Relaxed surfaces of Ga2Cu2Li4Se5S3Cs4 (C2)

Miller indices refer to the conventional cell with roughly a = 23.7 Å, b = 11.8 Å, c = 11.4 Å, beta = 140.9°. A slab's termination, or an adsorbate's site, needn't be the most stable one. Unless it was free, the lattice is the bulk crystal's, which may come from another functional.

A (210) slab (32 Cs, 16 Cu, 16 Ga, 32 Li, 24 S and 40 Se atoms), relaxed in r2SCAN with the first 53 atoms held:
160
Lattice="11.3983 0 0 4.4224 27.9576 0 0 0 28.9791" pbc="T T F"
Li 4.628 5.542 12.848
Cu 13.609 26.407 12.838
Cu 6.928 1.994 12.906
Cu 2.259 9.017 12.853
Cu 11.398 12.496 12.88
Li 9.122 16.048 12.864
Li 6.77 19.472 12.926
Li 4.488 22.99 12.939
Se 8.979 3.28 13.547
Se 4.346 10.23 13.525
Se 15.559 27.874 13.522
S 6.473 6.917 13.625
Se 13.341 13.928 13.555
S 7.097 17.176 13.612
S 11.152 17.191 13.633
Se 8.781 20.921 13.583
S 6.513 24.152 13.635
S 13.856 24.177 13.639
Cs 7.91 27.67 13.634
Se 4.842 3.123 13.711
Cs 1.199 3.27 13.673
Cs 10.286 6.743 13.67
Se 11.606 10.149 13.737
Cs 7.988 10.259 13.674
Cs 5.699 13.803 13.704
Cs 3.413 17.298 13.693
Cs 12.511 20.731 13.655
Cs 10.197 24.277 13.71
S 4.925 20.765 13.832
Se 2.617 6.759 13.873
Se 9.455 13.722 13.882
Se 11.66 27.657 13.867
Ga 6.77 22.006 14.443
Li 4.458 25.466 14.434
Ga 9.187 1.029 14.464
Li 6.902 4.539 14.455
Ga 4.628 8.003 14.481
Li 2.285 11.512 14.482
Ga 11.398 15.06 14.497
Li 9.151 18.464 14.454
Cu 0.048 0.039 16.007
Cu 9.187 3.518 16.034
Li 6.911 7.07 16.017
Cu 11.398 17.429 15.991
Li 6.839 24.522 16.002
Li 4.559 10.494 16.08
Li 2.277 14.012 16.092
Cu 9.139 20.974 16.06
Se 2.134 1.252 16.678
Se 11.13 4.95 16.708
Se 6.57 11.943 16.736
Se 13.348 18.896 16.675
Se 11.191 22.26 16.7
Ga 1.545 6.554 8.52
Li 6.95 14.446 9.793
Li 2.298 3.975 9.91
Li 11.181 25.11 9.913
Li 4.507 0.349 9.998
S 11.736 5.338 10.309
Se 2.026 8.897 10.337
Cu 4.416 18.009 10.285
Cu 13.601 21.394 10.279
Se 6.525 1.926 10.413
Cu 11.395 7.56 10.351
Cu 9.103 11.036 10.376
Se 11.229 12.239 10.384
Se 6.548 19.183 10.358
Cs 10.181 19.23 10.449
Se 4.112 22.895 10.366
Cs 10.102 1.556 10.491
S 4.287 5.193 10.486
Cs 7.913 5.2 10.53
Cs 5.72 8.739 10.457
Cs 3.455 12.274 10.528
Cs 12.42 15.757 10.504
S 8.751 15.899 10.497
Cs 7.891 22.852 10.548
S 13.321 26.187 10.515
Se 7.05 12.109 10.616
Se 4.905 15.699 10.627
Se 13.814 19.115 10.553
Se 11.653 22.723 10.629
Cs 5.626 26.194 10.597
S 2.687 1.809 10.688
Se 9.353 8.655 10.677
S 9.24 26.124 10.689
Ga 4.549 3.018 11.272
Ga 11.375 10.022 11.294
Li 9.076 13.535 11.301
Ga 6.893 16.971 11.302
Li 4.513 20.504 11.347
Ga 13.594 24.055 11.324
Li 11.22 27.39 11.338
Li 2.371 6.472 11.371
Cs 10.341 11.788 16.723
Cs 5.727 18.768 16.686
S 8.692 25.88 16.737
Cs 5.764 1.244 16.845
Cs 3.525 4.734 16.776
S 4.874 8.198 16.787
S 8.928 8.25 16.79
Cs 12.571 8.295 16.817
S 4.288 15.142 16.813
S 11.651 15.184 16.817
Cs 7.967 15.339 16.781
Cs 14.819 22.344 16.769
Se 9.413 1.208 16.88
Se 7.065 22.085 16.861
Se 7.22 4.749 17.023
S 2.687 11.753 16.987
Se 9.433 18.657 17
Se 4.833 25.771 17.04
Cs 12.39 25.83 17.048
Li 11.482 2.507 17.597
Ga 9.163 6.075 17.59
Li 6.902 9.472 17.594
Ga 4.538 12.999 17.586
Li 13.642 16.487 17.573
Ga 11.389 20.019 17.631
Li 9.07 23.587 17.641
Ga 6.909 26.957 17.658
Cu 9.071 8.519 19.118
Cu 13.729 18.875 19.141
Cu 11.531 22.97 19.096
Li 11.291 5.055 19.24
Cu 6.877 11.902 19.179
Li 4.56 15.384 19.177
Li 2.247 1.443 19.301
Li 9.488 26.055 19.405
Cs 3.511 9.691 19.838
S 11.128 27.758 19.761
S 9.31 6.274 19.873
Cs 12.627 13.313 19.902
Cs 10.357 16.751 19.877
Se 13.557 23.725 19.894
S 7.11 27.162 19.9
Cs 8.118 2.788 20.037
Cs 5.803 6.317 19.987
Se 11.151 9.909 20.031
Se 4.781 12.989 20.009
S 6.47 16.781 19.956
Se 11.657 19.952 19.993
Cs 8.139 20.371 20.003
Cs 5.928 23.892 20.03
S 11.807 2.876 20.096
S 1.956 6.317 20.062
Se 8.93 13.284 20.059
Se 4.418 20.18 20.052
Se 9.512 23.602 20.076
Cs 14.549 27.172 20.123
Se 4.254 3.096 20.203
Ga 9.087 10.965 20.232
Ga 2.211 4.132 20.335
Se 7.151 9.658 20.297
Se 14.006 16.635 20.254
Ga 4.588 17.9 20.277
Li 4.681 0.515 20.507
Li 13.593 21.388 20.535
Li 11.244 7.427 20.594
Li 6.724 14.435 20.61

A (210) slab (32 Cs, 16 Cu, 16 Ga, 32 Li, 24 S and 40 Se atoms), relaxed in r2SCAN with the first 53 atoms held:
160
Lattice="11.3983 0 0 4.4224 27.9576 0 0 0 28.9791" pbc="T T F"
Li 4.628 5.542 12.848
Cu 13.609 26.407 12.838
Cu 6.928 1.994 12.906
Cu 2.259 9.017 12.853
Cu 11.398 12.496 12.88
Li 9.122 16.048 12.864
Li 6.77 19.472 12.926
Li 4.488 22.99 12.939
Se 8.979 3.28 13.547
Se 4.346 10.23 13.525
Se 15.559 27.874 13.522
S 6.473 6.917 13.625
Se 13.341 13.928 13.555
S 7.097 17.176 13.612
S 11.152 17.191 13.633
Se 8.781 20.921 13.583
S 6.513 24.152 13.635
S 13.856 24.177 13.639
Cs 7.91 27.67 13.634
Se 4.842 3.123 13.711
Cs 1.199 3.27 13.673
Cs 10.286 6.743 13.67
Se 11.606 10.149 13.737
Cs 7.988 10.259 13.674
Cs 5.699 13.803 13.704
Cs 3.413 17.298 13.693
Cs 12.511 20.731 13.655
Cs 10.197 24.277 13.71
S 4.925 20.765 13.832
Se 2.617 6.759 13.873
Se 9.455 13.722 13.882
Se 11.66 27.657 13.867
Ga 6.77 22.006 14.443
Li 4.458 25.466 14.434
Ga 9.187 1.029 14.464
Li 6.902 4.539 14.455
Ga 4.628 8.003 14.481
Li 2.285 11.512 14.482
Ga 11.398 15.06 14.497
Li 9.151 18.464 14.454
Cu 0.048 0.039 16.007
Cu 9.187 3.518 16.034
Li 6.911 7.07 16.017
Cu 11.398 17.429 15.991
Li 6.839 24.522 16.002
Li 4.559 10.494 16.08
Li 2.277 14.012 16.092
Cu 9.139 20.974 16.06
Se 2.134 1.252 16.678
Se 11.13 4.95 16.708
Se 6.57 11.943 16.736
Se 13.348 18.896 16.675
Se 11.191 22.26 16.7
Ga 1.529 6.552 8.508
Li 6.948 14.451 9.793
Li 2.3 3.974 9.905
Li 11.183 25.105 9.914
Li 4.509 0.348 9.999
S 11.736 5.333 10.304
Cu 11.389 7.554 10.342
Se 2.018 8.897 10.336
Cu 4.428 18.02 10.288
Cu 13.609 21.391 10.281
Se 6.529 1.926 10.417
Cu 9.104 11.039 10.373
Se 11.226 12.243 10.384
Se 6.558 19.191 10.359
Cs 10.188 19.236 10.445
Se 4.119 22.895 10.365
Cs 10.107 1.556 10.489
S 4.287 5.193 10.485
Cs 7.912 5.204 10.527
Cs 5.716 8.741 10.458
Cs 3.454 12.278 10.527
Cs 12.426 15.766 10.503
S 8.749 15.901 10.496
Cs 7.89 22.845 10.548
S 13.325 26.184 10.518
Se 7.05 12.109 10.613
Se 4.902 15.702 10.629
Se 13.813 19.108 10.564
Se 11.654 22.718 10.631
Cs 5.631 26.187 10.599
S 2.689 1.809 10.686
Se 9.354 8.658 10.675
S 9.245 26.123 10.688
Ga 4.55 3.019 11.271
Ga 11.378 10.026 11.293
Li 9.075 13.54 11.301
Ga 6.892 16.976 11.301
Li 4.512 20.5 11.347
Ga 13.597 24.046 11.321
Li 11.224 27.385 11.335
Li 2.368 6.471 11.371
Cs 10.34 11.792 16.723
Cs 5.725 18.767 16.69
Cs 14.824 22.331 16.75
S 8.695 25.883 16.733
Cs 3.526 4.736 16.778
S 4.874 8.196 16.786
S 8.927 8.248 16.79
Cs 12.57 8.297 16.818
S 4.287 15.138 16.812
S 11.651 15.183 16.817
Cs 7.966 15.342 16.781
Cs 5.762 1.24 16.851
Se 9.412 1.207 16.88
Se 7.063 22.084 16.859
Se 7.219 4.746 17.023
S 2.686 11.75 16.986
Se 9.435 18.659 17
Se 4.836 25.774 17.032
Cs 12.394 25.822 17.029
Li 11.483 2.506 17.599
Ga 9.162 6.074 17.591
Li 6.901 9.472 17.595
Ga 4.536 12.996 17.586
Li 13.642 16.486 17.573
Ga 11.392 20.022 17.64
Li 9.06 23.582 17.624
Ga 6.908 26.955 17.655
Cu 9.071 8.513 19.119
Cu 13.723 18.863 19.145
Cu 11.496 23.015 19.124
Li 11.292 5.053 19.24
Cu 6.877 11.901 19.179
Li 4.559 15.378 19.176
Li 2.246 1.442 19.299
Li 9.468 26.041 19.39
Cs 3.507 9.689 19.841
Se 13.595 23.7 19.801
S 11.121 27.742 19.766
S 9.309 6.268 19.874
Cs 12.625 13.309 19.901
Cs 10.354 16.747 19.876
S 7.103 27.163 19.897
Cs 8.118 2.777 20.04
Cs 5.802 6.313 19.989
Se 11.147 9.904 20.029
Se 4.779 12.983 20.009
S 6.469 16.771 19.957
Se 11.654 19.942 20
Cs 8.129 20.355 20.008
Cs 5.902 23.898 20.04
S 11.805 2.873 20.096
S 1.956 6.313 20.065
Se 8.928 13.278 20.062
Se 4.414 20.167 20.055
Se 9.456 23.584 20.062
Cs 14.539 27.144 20.114
Se 4.253 3.09 20.202
Ga 9.083 10.959 20.232
Ga 2.211 4.128 20.336
Se 7.147 9.652 20.295
Se 14.004 16.624 20.254
Ga 4.587 17.889 20.283
Li 4.675 0.503 20.512
Li 13.59 21.388 20.506
Li 11.243 7.424 20.595
Li 6.721 14.431 20.612
